Relaxed crystal structures

ZrB (Fm-3m), no spin, relaxed in r2SCAN:
{"group": "Fm-3m", "cell": {"a": 4.912}, "sites": [["Zr", "4a", 0, 0, 0], ["B", "4b", 0.5, 0.5, 0.5]]}

Zr4BN3 (Pm-3m), no spin, relaxed in r2SCAN:
{"group": "Pm-3m", "cell": {"a": 4.657}, "sites": [["Zr", "1a", 0, 0, 0], ["Zr", "3c", 0, 0.5, 0.5], ["B", "1b", 0.5, 0.5, 0.5], ["N", "3d", 0.5, 0, 0]]}

Zr4BC3 (Pm-3m), no spin, relaxed in r2SCAN:
{"group": "Pm-3m", "cell": {"a": 4.755}, "sites": [["Zr", "1a", 0, 0, 0], ["Zr", "3c", 0, 0.5, 0.5], ["B", "1b", 0.5, 0.5, 0.5], ["C", "3d", 0.5, 0, 0]]}
